Relaxed structures from a DFT study of Ga on Si's site at the C core of the basal 90° Shockley partial in SiC (P63mc)

They can include metastable forms and reference structures, such as a clean host or a free molecule. Learned potentials proposed many of the starting structures, and made any amorphous part.

The defect in the dipole's cell (C448GaSi447, charge -1), relaxed in r2SCAN:
896
Lattice="19.5527 -20.1928 -1.5565 17.7566 20.1928 1.5522 0 0 12.3107" pbc="T T T"
C 8.89 -5.506 -0.064
C 17.575 -17.965 -0.014
Si 19.367 -17.343 -0.009
C 19.453 -15.449 -0.01
Si 15.939 -14.796 -0.011
Si 21.245 -14.825 -0.01
C 15.969 -12.905 -0.011
C 21.283 -12.92 -0.012
Si 14.206 -12.275 -0.012
Si 19.513 -12.289 -0.011
Si 24.853 -12.305 -0.02
C 14.204 -10.402 -0.013
C 19.52 -10.395 -0.011
C 24.863 -10.391 -0.013
Si 12.429 -9.791 -0.014
Si 17.743 -9.766 -0.011
Si 23.083 -9.753 -0.011
Si 28.433 -9.759 -0.015
C 12.412 -7.918 -0.02
C 17.72 -7.873 -0.011
C 23.074 -7.841 -0.009
C 28.442 -7.827 -0.008
Si 8.883 -7.353 -0.036
Si 14.171 -7.283 -0.013
Si 19.489 -7.241 -0.01
Si 24.858 -7.197 -0.008
Si 30.235 -7.205 -0.017
C 14.131 -5.408 -0.01
C 19.436 -5.351 -0.008
C 24.829 -5.284 -0.003
C 30.261 -5.286 -0.02
Si 10.645 -4.888 -0.021
Si 5.41 -4.81 -0.021
Si 15.874 -4.748 -0.007
Si 21.201 -4.706 -0.009
Si 32.082 -4.689 -0.011
Si 26.618 -4.617 0.031
C 10.656 -3.06 -0.012
C 5.491 -2.926 -0.019
C 15.776 -2.858 -0.001
C 21.086 -2.81 -0.011
C 32.163 -2.783 -0.016
Si 13.99 -2.254 0.001
Si 3.792 -2.236 0.012
Si 19.266 -2.198 -0.006
Si 24.641 -2.115 0.012
Si 30.375 -2.107 -0.028
C 13.791 -0.369 0.024
C 19.057 -0.313 -0.003
C 36.008 -0.304 -0.006
C 26.563 -2.682 0.092
C 4.054 -0.346 0.072
Si 5.938 0.248 0.128
Si 11.997 0.23 0.065
Si 27.169 0.537 0.371
Si 9.414 0.202 1.181
C 9.036 2.054 1.316
C 8.074 -3.027 1.359
Si 25.078 0.535 1.404
C 20.223 -17.981 1.534
Si 22.035 -17.365 1.537
C 22.118 -15.465 1.53
C 16.805 -15.432 1.527
Si 23.925 -14.853 1.524
Si 18.585 -14.809 1.528
C 13.325 -12.883 1.528
C 18.622 -12.912 1.527
C 23.954 -12.934 1.522
Si 16.857 -12.282 1.527
Si 22.181 -12.296 1.526
C 11.549 -10.412 1.526
C 16.859 -10.398 1.527
C 22.19 -10.392 1.527
C 27.54 -10.402 1.523
Si 9.772 -9.808 1.523
Si 15.084 -9.777 1.527
Si 20.409 -9.762 1.528
Si 25.761 -9.752 1.526
C 9.765 -7.945 1.51
C 15.063 -7.894 1.525
C 20.39 -7.861 1.529
C 25.762 -7.827 1.53
Si 11.529 -7.325 1.525
Si 16.824 -7.257 1.528
Si 22.166 -7.224 1.53
Si 27.549 -7.186 1.535
C 6.257 -5.457 1.515
C 11.51 -5.466 1.528
C 16.773 -5.372 1.531
C 22.118 -5.329 1.531
C 27.557 -5.265 1.547
Si 8.03 -4.874 1.456
Si 13.242 -4.787 1.528
Si 18.526 -4.726 1.531
Si 23.891 -4.675 1.534
Si 29.385 -4.655 1.533
C 2.887 -2.874 1.54
C 13.17 -2.899 1.539
C 18.413 -2.833 1.533
C 23.775 -2.78 1.536
C 29.454 -2.757 1.533
Si 6.375 -2.352 1.527
Si 11.398 -2.31 1.523
Si 16.61 -2.216 1.54
Si 21.938 -2.175 1.533
Si 33.117 -2.173 1.527
C 21.693 -0.292 1.53
C 33.359 -0.281 1.501
Si 19.893 0.328 1.54
Si 35.161 0.336 1.524
Si 29.925 0.395 1.524
C 3.33 2.194 1.542
C 14.387 2.177 1.549
C 19.726 2.22 1.541
Si 10.755 2.745 1.497
Si 16.154 2.821 1.545
Si 21.469 2.865 1.54
Si 31.857 2.894 1.544
C 5.249 4.698 1.538
C 10.687 4.659 1.533
C 16.069 4.713 1.542
C 21.397 4.749 1.545
C 31.92 4.779 1.543
Si 7.063 5.321 1.521
Si 12.464 5.312 1.54
Si 17.837 5.355 1.542
Si 28.425 5.457 1.548
C 12.445 7.227 1.54
C 7.071 7.251 1.518
C 17.799 7.251 1.543
C 23.119 7.282 1.547
C 28.425 7.321 1.542
Si 10.655 7.859 1.539
Si 16.012 7.869 1.543
Si 21.342 7.887 1.544
Si 26.65 7.915 1.548
C 10.66 9.78 1.54
C 16.008 9.765 1.544
C 21.329 9.764 1.542
C 26.643 9.775 1.538
Si 14.229 10.402 1.544
Si 19.558 10.396 1.543
Si 24.867 10.383 1.54
C 24.866 12.249 1.534
C 14.252 12.31 1.547
C 19.572 12.286 1.544
Si 16.041 12.93 1.547
Si 21.348 12.899 1.542
C 16.096 14.824 1.549
C 21.39 14.779 1.542
Si 17.893 15.45 1.549
Si 27.661 -2.092 1.608
C 11.163 -0.429 1.583
C 1.339 -0.319 1.55
C 16.394 -0.332 1.557
Si 3.149 0.303 1.569
Si 14.57 0.285 1.581
C 30.081 2.288 1.558
C 24.91 2.386 1.551
Si 5.169 2.788 1.555
Si 26.662 2.991 1.602
C 26.665 4.846 1.574
Si 23.147 5.404 1.551
C 18.004 17.345 1.555
Si 16.257 17.995 1.552
C 28.155 -0.239 1.738
C 6.745 -0.519 1.762
C 8.285 -0.521 2.468
Si 8.809 -2.347 2.902
Ga 7.933 2.724 2.941
Si 8.883 -7.339 3.044
C 8.879 -5.482 3.018
Si 10.617 -4.83 3.048
Si 24.682 -2.119 3.044
C 24.41 -0.237 3.001
C 30.819 -0.248 3.015
Si 22.553 0.36 3.049
C 7.957 4.76 3.036
C 17.57 -17.964 3.067
Si 19.363 -17.342 3.071
C 19.45 -15.448 3.068
Si 15.949 -14.782 3.067
Si 21.243 -14.824 3.067
C 15.976 -12.898 3.067
C 21.281 -12.919 3.065
Si 14.208 -12.278 3.068
Si 19.512 -12.288 3.067
Si 24.855 -12.306 3.061
C 14.206 -10.405 3.066
C 19.519 -10.395 3.067
C 24.864 -10.391 3.065
Si 12.432 -9.796 3.064
Si 17.742 -9.767 3.067
Si 23.084 -9.754 3.066
Si 28.433 -9.758 3.065
C 12.418 -7.928 3.058
C 17.719 -7.874 3.067
C 23.075 -7.842 3.068
C 28.442 -7.826 3.075
Si 14.173 -7.284 3.062
Si 19.488 -7.242 3.068
Si 24.858 -7.198 3.069
Si 30.235 -7.204 3.076
C 14.133 -5.408 3.063
C 19.434 -5.352 3.07
C 24.831 -5.287 3.07
C 30.263 -5.286 3.085
Si 5.411 -4.815 3.064
Si 15.873 -4.746 3.07
Si 21.199 -4.708 3.07
Si 32.088 -4.696 3.075
Si 26.621 -4.62 3.076
C 5.495 -2.94 3.072
C 10.577 -2.938 3.054
C 15.771 -2.854 3.077
C 21.08 -2.815 3.07
C 32.182 -2.801 3.079
C 26.571 -2.687 3.079
Si 3.782 -2.25 3.081
Si 13.979 -2.247 3.083
Si 19.263 -2.199 3.073
Si 30.413 -2.111 3.07
C 3.958 -0.363 3.111
C 13.701 -0.368 3.138
C 19.047 -0.315 3.072
C 35.997 -0.302 3.075
Si 5.749 0.246 3.149
Si 0.502 0.321 3.094
Si 17.246 0.311 3.085
Si 32.563 0.361 3.052
C 5.954 2.098 3.076
C 11.663 2.118 3.084
C 17.073 2.204 3.081
C 22.355 2.247 3.081
C 32.708 2.255 3.077
C 27.526 2.377 3.148
Si 13.446 2.78 3.088
Si 18.825 2.843 3.078
Si 24.07 2.929 3.101
Si 34.484 2.87 3.077
Si 29.276 2.999 3.093
C 13.377 4.681 3.08
C 18.742 4.73 3.08
C 24.031 4.8 3.101
C 29.299 4.851 3.083
Si 9.748 5.293 3.067
Si 15.154 5.333 3.082
Si 20.5 5.374 3.082
Si 25.782 5.444 3.107
Si 31.07 5.436 3.082
C 9.769 7.229 3.076
C 15.123 7.239 3.082
C 20.464 7.262 3.082
C 25.769 7.31 3.091
Si 7.978 7.862 3.07
Si 13.332 7.859 3.082
Si 18.683 7.878 3.082
Si 23.994 7.903 3.086
Si 29.31 7.918 3.082
C 13.332 9.768 3.083
C 18.673 9.765 3.082
C 23.983 9.769 3.079
Si 11.553 10.421 3.082
Si 16.898 10.399 3.083
Si 22.211 10.391 3.081
C 11.569 12.347 3.085
C 16.919 12.297 3.085
C 22.217 12.27 3.08
Si 18.7 12.918 3.084
Si 23.991 12.87 3.073
Si 13.367 12.952 3.084
C 18.753 14.807 3.087
C 13.412 14.853 3.086
Si 20.54 15.427 3.084
Si 15.223 15.467 3.087
C 15.328 17.366 3.089
Si 18.911 17.979 3.095
Si 11.815 0.221 3.182
Si 27.875 0.564 3.444
Si 8.353 0.237 4.3
C 8.059 -3.009 4.492
Si 29.969 0.54 4.473
C 20.22 -17.978 4.612
Si 22.028 -17.36 4.614
C 22.116 -15.463 4.606
C 16.803 -15.434 4.607
Si 23.922 -14.851 4.595
Si 18.584 -14.81 4.608
C 13.322 -12.89 4.607
C 18.622 -12.913 4.606
C 23.951 -12.936 4.599
Si 16.857 -12.281 4.607
Si 22.179 -12.296 4.603
C 11.549 -10.412 4.603
C 16.859 -10.398 4.607
C 22.19 -10.393 4.605
C 27.54 -10.402 4.603
Si 9.773 -9.809 4.598
Si 15.084 -9.775 4.605
Si 20.409 -9.761 4.606
Si 25.761 -9.752 4.604
C 9.766 -7.947 4.583
C 15.062 -7.892 4.604
C 20.392 -7.859 4.607
C 25.76 -7.826 4.608
Si 11.528 -7.323 4.588
Si 16.823 -7.256 4.606
Si 22.169 -7.222 4.607
Si 27.545 -7.177 4.614
C 6.258 -5.464 4.596
C 11.508 -5.461 4.58
C 16.771 -5.371 4.608
C 22.125 -5.324 4.608
C 27.534 -5.241 4.626
Si 8.021 -4.866 4.553
Si 13.247 -4.798 4.602
Si 18.525 -4.726 4.609
Si 23.903 -4.668 4.607
Si 29.339 -4.604 4.61
C 2.889 -2.869 4.622
C 13.183 -2.92 4.611
C 18.411 -2.834 4.612
C 23.809 -2.765 4.599
C 29.337 -2.629 4.606
Si 11.415 -2.364 4.625
Si 6.381 -2.291 4.606
Si 16.61 -2.216 4.616
Si 21.949 -2.173 4.602
Si 33.128 -2.174 4.609
C 1.353 -0.319 4.643
C 16.407 -0.332 4.623
C 21.694 -0.293 4.579
C 33.359 -0.282 4.607
Si 14.593 0.287 4.638
Si 19.892 0.328 4.601
Si 35.158 0.337 4.618
Si 25.118 0.387 4.6
C 8.848 2.05 4.573
C 3.342 2.189 4.645
C 14.4 2.18 4.622
C 19.721 2.22 4.616
C 24.958 2.285 4.632
C 30.139 2.391 4.622
Si 10.667 2.672 4.604
Si 5.185 2.775 4.622
Si 16.16 2.824 4.62
Si 21.462 2.865 4.617
Si 31.89 2.936 4.618
C 10.655 4.621 4.61
C 5.255 4.69 4.617
C 16.073 4.714 4.619
C 21.394 4.751 4.621
C 26.662 4.833 4.649
C 31.94 4.808 4.619
Si 7.07 5.31 4.583
Si 12.445 5.292 4.616
Si 17.839 5.356 4.62
Si 23.14 5.416 4.627
Si 28.425 5.447 4.631
C 7.075 7.244 4.615
C 12.438 7.217 4.619
C 17.8 7.251 4.62
C 23.115 7.29 4.624
C 28.425 7.315 4.623
Si 10.654 7.86 4.614
Si 16.013 7.869 4.62
Si 21.339 7.89 4.622
Si 26.651 7.914 4.626
C 10.66 9.781 4.621
C 16.008 9.765 4.621
C 21.328 9.766 4.62
C 26.643 9.773 4.616
Si 14.229 10.404 4.621
Si 19.557 10.397 4.621
Si 24.868 10.385 4.617
C 14.252 12.312 4.623
C 19.571 12.286 4.622
C 24.867 12.254 4.611
Si 16.041 12.93 4.623
Si 21.347 12.899 4.62
C 16.096 14.825 4.626
C 21.389 14.778 4.621
Si 17.892 15.451 4.626
C 18.002 17.348 4.632
Si 16.253 17.995 4.63
Si 27.38 -2.064 4.674
C 6.598 -0.4 4.685
Si 3.174 0.299 4.667
Si 26.668 2.972 4.676
C 11.025 -0.539 4.837
C 26.893 -0.232 4.799
C 9.481 -0.572 5.517
Si 8.976 -2.39 5.968
C 17.574 -17.965 6.143
Si 19.366 -17.342 6.149
C 19.453 -15.448 6.147
Si 15.938 -14.795 6.145
Si 21.244 -14.824 6.145
C 15.969 -12.905 6.144
C 21.282 -12.92 6.144
Si 14.206 -12.275 6.144
Si 19.513 -12.288 6.144
Si 24.854 -12.311 6.137
C 14.204 -10.402 6.143
C 19.52 -10.395 6.144
C 24.865 -10.396 6.142
Si 12.429 -9.791 6.141
Si 17.742 -9.765 6.144
Si 23.085 -9.756 6.144
Si 28.434 -9.758 6.141
C 12.411 -7.918 6.136
C 17.72 -7.873 6.145
C 23.076 -7.843 6.146
C 28.443 -7.827 6.148
Si 8.883 -7.353 6.119
Si 14.17 -7.283 6.143
Si 19.489 -7.241 6.146
Si 24.858 -7.197 6.147
Si 30.235 -7.204 6.139
C 8.89 -5.507 6.091
C 14.13 -5.407 6.145
C 19.436 -5.351 6.147
C 30.261 -5.286 6.135
Si 10.645 -4.89 6.135
Si 5.41 -4.81 6.133
Si 15.873 -4.748 6.148
Si 21.201 -4.706 6.146
Si 32.082 -4.689 6.144
C 10.656 -3.063 6.145
C 5.491 -2.926 6.134
C 21.086 -2.81 6.144
C 32.163 -2.783 6.139
Si 19.265 -2.197 6.149
Si 30.375 -2.107 6.127
C 24.233 -0.261 6.104
C 30.641 -0.216 6.08
Si 22.489 0.351 6.129
Si 32.496 0.371 6.125
C 11.701 2.122 6.146
Si 7.969 2.716 6.083
C 7.958 4.649 6.127
Si 9.757 5.281 6.141
Si 7.976 7.869 6.149
C 24.829 -5.284 6.153
Si 26.618 -4.617 6.187
C 15.774 -2.858 6.155
C 26.563 -2.682 6.247
Si 13.987 -2.253 6.157
Si 3.792 -2.236 6.165
Si 24.641 -2.115 6.167
C 13.786 -0.367 6.181
C 4.053 -0.346 6.226
C 19.057 -0.312 6.152
C 36.008 -0.304 6.151
Si 11.989 0.231 6.225
Si 0.497 0.323 6.169
Si 17.241 0.311 6.164
C 6.098 2.142 6.181
C 17.07 2.204 6.161
C 22.346 2.246 6.151
C 32.696 2.257 6.156
C 27.514 2.354 6.227
Si 13.466 2.793 6.154
Si 18.825 2.84 6.158
Si 24.065 2.934 6.154
Si 29.267 2.947 6.176
Si 34.479 2.867 6.159
C 13.384 4.689 6.155
C 18.742 4.729 6.159
C 24.028 4.802 6.159
C 29.292 4.819 6.169
Si 15.158 5.338 6.156
Si 20.5 5.372 6.16
Si 25.782 5.442 6.181
Si 31.063 5.425 6.16
C 9.759 7.216 6.152
C 15.125 7.241 6.158
C 20.464 7.261 6.16
C 25.769 7.309 6.167
Si 13.333 7.858 6.156
Si 18.683 7.878 6.16
Si 23.994 7.903 6.163
Si 29.31 7.919 6.159
C 13.335 9.766 6.159
C 18.673 9.765 6.16
C 23.984 9.769 6.157
Si 11.555 10.416 6.16
Si 16.898 10.399 6.16
Si 22.211 10.39 6.158
C 11.575 12.335 6.164
C 16.919 12.298 6.162
C 22.217 12.269 6.157
Si 13.37 12.949 6.165
Si 18.7 12.919 6.161
Si 23.991 12.866 6.152
C 13.418 14.849 6.168
C 18.753 14.808 6.164
Si 20.54 15.43 6.164
Si 15.226 15.466 6.166
C 15.334 17.364 6.17
Si 18.913 17.98 6.175
Si 5.936 0.248 6.272
Si 27.169 0.537 6.526
Si 9.404 0.205 7.354
C 8.072 -3.032 7.516
Si 8.03 -4.877 7.611
Si 25.078 0.534 7.559
C 8.969 2.097 7.58
C 20.228 -17.979 7.689
C 22.119 -15.465 7.686
C 16.804 -15.432 7.683
Si 23.923 -14.853 7.679
Si 18.584 -14.808 7.683
C 13.325 -12.883 7.683
C 18.622 -12.911 7.683
C 23.953 -12.938 7.678
Si 16.856 -12.281 7.682
Si 22.18 -12.296 7.682
C 11.549 -10.412 7.681
C 16.859 -10.398 7.682
C 22.191 -10.393 7.683
C 27.541 -10.406 7.679
Si 9.772 -9.808 7.678
Si 15.084 -9.777 7.682
Si 20.409 -9.762 7.684
Si 25.761 -9.755 7.681
C 9.765 -7.945 7.665
C 15.063 -7.894 7.68
C 20.391 -7.861 7.685
C 25.762 -7.83 7.685
Si 11.529 -7.326 7.681
Si 16.824 -7.256 7.683
Si 22.167 -7.226 7.685
Si 27.549 -7.186 7.69
C 6.257 -5.458 7.67
C 11.51 -5.468 7.684
C 16.772 -5.372 7.686
C 22.118 -5.33 7.687
C 27.556 -5.265 7.702
Si 13.241 -4.787 7.684
Si 18.526 -4.726 7.686
Si 23.892 -4.675 7.689
Si 29.384 -4.655 7.688
C 2.889 -2.871 7.697
C 13.168 -2.898 7.696
C 18.413 -2.833 7.689
C 23.775 -2.78 7.691
C 29.454 -2.757 7.689
Si 6.374 -2.356 7.679
Si 11.395 -2.311 7.679
Si 16.61 -2.216 7.695
Si 21.938 -2.175 7.688
Si 33.117 -2.173 7.683
C 11.157 -0.424 7.747
C 1.343 -0.317 7.707
C 16.394 -0.332 7.712
C 21.693 -0.292 7.685
C 33.358 -0.28 7.657
Si 3.154 0.304 7.723
Si 14.571 0.285 7.736
Si 19.894 0.328 7.694
Si 35.16 0.337 7.681
Si 29.925 0.395 7.68
C 3.35 2.195 7.707
C 14.389 2.178 7.705
C 19.727 2.22 7.696
C 30.081 2.288 7.714
C 24.91 2.386 7.707
Si 5.186 2.796 7.696
Si 10.753 2.754 7.67
Si 16.155 2.821 7.7
Si 21.469 2.865 7.694
Si 31.856 2.894 7.699
C 5.248 4.699 7.692
C 10.689 4.661 7.686
C 16.07 4.713 7.697
C 21.397 4.749 7.7
C 26.665 4.846 7.729
C 31.92 4.78 7.699
Si 7.06 5.306 7.662
Si 12.468 5.314 7.694
Si 17.838 5.355 7.698
Si 23.147 5.404 7.706
Si 28.425 5.457 7.703
C 7.078 7.233 7.684
C 12.445 7.227 7.696
C 17.799 7.251 7.698
C 23.119 7.282 7.702
C 28.425 7.321 7.698
Si 10.653 7.853 7.693
Si 16.013 7.869 7.698
Si 21.342 7.887 7.699
Si 26.65 7.915 7.703
C 10.659 9.775 7.698
C 16.008 9.765 7.699
C 21.329 9.764 7.697
C 26.643 9.775 7.693
Si 14.229 10.402 7.699
Si 19.558 10.396 7.698
Si 24.867 10.383 7.695
C 24.866 12.249 7.69
C 14.252 12.309 7.702
C 19.572 12.286 7.7
Si 16.041 12.93 7.702
Si 21.348 12.899 7.697
C 16.096 14.824 7.705
C 21.39 14.779 7.698
Si 17.893 15.45 7.705
C 18.004 17.345 7.711
Si 16.256 17.995 7.708
Si 27.661 -2.092 7.763
Si 26.662 2.991 7.757
C 6.745 -0.524 7.912
C 28.155 -0.239 7.893
C 8.277 -0.531 8.625
Si 8.807 -2.357 9.059
Si 7.947 2.716 9.122
C 17.569 -17.964 9.22
Si 19.363 -17.341 9.224
C 19.45 -15.447 9.222
Si 15.949 -14.782 9.223
Si 21.242 -14.823 9.223
C 15.976 -12.897 9.223
C 21.28 -12.919 9.22
Si 14.208 -12.278 9.223
Si 19.511 -12.288 9.222
Si 24.856 -12.314 9.215
C 14.206 -10.405 9.222
C 19.519 -10.395 9.222
C 24.867 -10.397 9.22
Si 12.432 -9.796 9.219
Si 17.741 -9.767 9.222
Si 23.085 -9.757 9.222
Si 28.434 -9.758 9.22
C 12.418 -7.929 9.214
C 17.719 -7.874 9.223
C 23.076 -7.844 9.223
C 28.443 -7.827 9.229
Si 8.883 -7.341 9.2
Si 14.173 -7.284 9.218
Si 19.488 -7.242 9.223
Si 24.859 -7.199 9.224
Si 30.235 -7.204 9.231
C 8.879 -5.484 9.174
C 14.134 -5.408 9.218
C 19.434 -5.352 9.225
C 24.831 -5.287 9.225
C 30.263 -5.287 9.24
Si 5.41 -4.817 9.219
Si 10.617 -4.832 9.203
Si 15.874 -4.746 9.225
Si 21.199 -4.708 9.225
Si 32.088 -4.696 9.23
Si 26.621 -4.62 9.231
C 5.497 -2.941 9.227
C 10.575 -2.94 9.209
C 15.772 -2.854 9.232
C 21.08 -2.815 9.225
C 32.182 -2.801 9.234
C 26.571 -2.687 9.234
Si 3.787 -2.246 9.236
Si 13.98 -2.247 9.239
Si 19.263 -2.199 9.229
Si 24.682 -2.119 9.2
Si 30.413 -2.111 9.226
C 19.048 -0.315 9.227
C 35.999 -0.302 9.231
C 24.41 -0.237 9.156
C 30.818 -0.248 9.17
Si 0.504 0.322 9.249
Si 17.248 0.311 9.239
Si 22.553 0.36 9.204
Si 32.562 0.361 9.208
C 6.067 2.132 9.223
C 11.668 2.119 9.24
C 17.076 2.204 9.235
C 22.355 2.247 9.236
C 32.707 2.255 9.232
Si 2.489 2.83 9.249
Si 13.455 2.781 9.244
Si 18.827 2.843 9.233
Si 34.482 2.871 9.232
Si 29.276 2.999 9.248
C 7.954 4.643 9.183
C 13.38 4.681 9.236
C 18.743 4.731 9.236
C 29.299 4.851 9.238
Si 9.759 5.276 9.221
Si 15.157 5.334 9.237
Si 20.501 5.374 9.237
Si 31.07 5.436 9.237
C 9.759 7.209 9.231
C 15.123 7.239 9.237
C 20.464 7.262 9.238
C 25.77 7.31 9.246
Si 7.978 7.861 9.226
Si 13.332 7.859 9.237
Si 18.683 7.878 9.237
Si 23.994 7.903 9.241
Si 29.31 7.918 9.237
C 13.333 9.768 9.239
C 18.673 9.765 9.237
C 23.983 9.769 9.235
Si 11.553 10.419 9.237
Si 16.899 10.399 9.238
Si 22.211 10.39 9.236
C 11.569 12.345 9.241
C 16.92 12.298 9.24
C 22.217 12.269 9.235
Si 18.7 12.918 9.239
Si 23.99 12.869 9.228
Si 13.367 12.951 9.24
C 18.754 14.807 9.242
C 13.412 14.852 9.241
Si 20.541 15.429 9.24
Si 15.223 15.467 9.243
C 15.328 17.366 9.244
C 13.704 -0.367 9.293
C 3.973 -0.35 9.266
Si 5.77 0.242 9.302
Si 11.822 0.219 9.34
C 27.525 2.377 9.304
Si 24.07 2.929 9.256
C 24.031 4.801 9.256
Si 25.782 5.444 9.262
Si 18.913 17.98 9.25
Si 27.875 0.564 9.599
Si 8.345 0.214 10.444
C 8.056 -3.013 10.648
Si 29.969 0.54 10.628
C 8.796 2.078 10.643
C 9.766 -7.947 10.739
Si 11.528 -7.323 10.744
C 11.508 -5.461 10.736
Si 8.02 -4.869 10.71
C 21.694 -0.293 10.735
C 20.22 -17.978 10.759
Si 22.029 -17.36 10.764
C 22.117 -15.463 10.759
C 16.803 -15.434 10.762
Si 23.923 -14.852 10.758
Si 18.584 -14.81 10.763
C 13.322 -12.89 10.762
C 18.622 -12.913 10.762
C 23.951 -12.936 10.753
Si 16.857 -12.281 10.762
Si 22.179 -12.296 10.758
C 11.549 -10.412 10.758
C 16.859 -10.398 10.762
C 22.19 -10.393 10.76
C 27.54 -10.402 10.754
Si 9.773 -9.809 10.753
Si 15.084 -9.775 10.76
Si 20.409 -9.761 10.761
Si 25.761 -9.752 10.759
C 15.062 -7.892 10.759
C 20.392 -7.859 10.762
C 25.761 -7.826 10.763
Si 16.823 -7.256 10.761
Si 22.169 -7.222 10.762
Si 27.545 -7.177 10.769
C 6.257 -5.465 10.752
C 16.772 -5.372 10.763
C 22.125 -5.324 10.763
C 27.534 -5.241 10.781
Si 13.248 -4.799 10.757
Si 18.526 -4.726 10.765
Si 23.903 -4.668 10.762
Si 29.339 -4.604 10.765
C 2.891 -2.866 10.776
C 13.185 -2.921 10.766
C 18.412 -2.834 10.767
C 23.809 -2.765 10.754
C 29.336 -2.629 10.761
Si 11.417 -2.366 10.778
Si 6.378 -2.297 10.764
Si 16.612 -2.217 10.771
Si 21.949 -2.172 10.758
Si 33.128 -2.174 10.765
Si 27.38 -2.064 10.829
C 6.596 -0.403 10.845
C 1.359 -0.317 10.797
C 16.41 -0.332 10.777
C 33.359 -0.282 10.762
Si 3.182 0.299 10.824
Si 14.599 0.287 10.793
Si 19.892 0.328 10.756
Si 35.158 0.337 10.772
Si 25.118 0.387 10.755
C 3.365 2.189 10.791
C 14.41 2.18 10.773
C 19.722 2.22 10.771
C 24.957 2.285 10.788
C 30.139 2.391 10.777
Si 10.685 2.679 10.755
Si 5.207 2.78 10.789
Si 16.166 2.825 10.773
Si 21.462 2.865 10.772
Si 31.89 2.936 10.773
Si 26.668 2.973 10.831
C 10.656 4.618 10.767
C 5.256 4.688 10.773
C 16.075 4.715 10.774
C 21.394 4.751 10.776
C 26.662 4.833 10.804
C 31.939 4.809 10.774
Si 7.068 5.289 10.75
Si 12.451 5.293 10.773
Si 17.841 5.357 10.775
Si 23.14 5.416 10.782
Si 28.425 5.447 10.787
C 7.081 7.223 10.76
C 12.436 7.216 10.773
C 17.801 7.252 10.776
C 23.115 7.29 10.779
C 28.425 7.315 10.778
Si 10.651 7.853 10.772
Si 16.014 7.87 10.775
Si 21.339 7.89 10.777
Si 26.651 7.914 10.782
C 10.659 9.775 10.774
C 16.008 9.766 10.776
C 21.328 9.766 10.775
C 26.643 9.773 10.771
Si 14.23 10.404 10.776
Si 19.557 10.397 10.776
Si 24.868 10.384 10.772
C 14.252 12.312 10.778
C 19.572 12.286 10.777
C 24.867 12.253 10.767
Si 16.041 12.931 10.779
Si 21.347 12.898 10.775
C 16.096 14.825 10.781
C 21.389 14.778 10.776
Si 17.893 15.452 10.782
C 18.004 17.349 10.788
Si 16.254 17.995 10.785
C 11.033 -0.539 10.985
C 26.893 -0.232 10.954
C 9.489 -0.571 11.651
Si 8.977 -2.388 12.118
C 30.641 -0.216 12.235
Si 7.972 2.71 12.247
C 24.233 -0.261 12.259
Si 0.498 0.323 12.322
Si 17.242 0.311 12.32
Si 22.489 0.35 12.284
Si 32.496 0.371 12.28
C 6.099 2.141 12.343
C 11.718 2.121 12.285
C 17.071 2.203 12.317
C 22.346 2.246 12.307
C 32.696 2.257 12.311
Si 13.475 2.793 12.302
Si 18.825 2.841 12.314
Si 24.065 2.934 12.31
Si 29.267 2.947 12.331
Si 34.479 2.867 12.313
C 7.96 4.644 12.287
C 13.386 4.689 12.311
C 18.742 4.729 12.315
C 24.028 4.802 12.314
C 29.292 4.819 12.324
Si 9.757 5.278 12.306
Si 15.16 5.338 12.312
Si 20.501 5.372 12.316
Si 25.782 5.442 12.336
Si 31.063 5.425 12.315
C 9.759 7.214 12.309
C 15.126 7.241 12.313
C 20.464 7.261 12.316
C 25.769 7.309 12.322
Si 7.976 7.868 12.302
Si 13.333 7.858 12.312
Si 18.683 7.878 12.315
Si 23.994 7.903 12.318
Si 29.31 7.919 12.315
C 13.335 9.766 12.313
C 18.673 9.765 12.315
C 23.984 9.769 12.312
Si 11.555 10.416 12.314
Si 16.898 10.399 12.316
Si 22.211 10.39 12.314
C 11.575 12.335 12.318
C 16.919 12.298 12.317
C 22.217 12.268 12.313
Si 13.37 12.949 12.319
Si 18.7 12.919 12.317
Si 23.991 12.866 12.308
C 13.418 14.849 12.323
C 18.754 14.809 12.319
Si 20.541 15.431 12.318
Si 15.226 15.466 12.321
C 15.334 17.364 12.325
Si 18.915 17.981 12.33
C 27.514 2.354 12.383
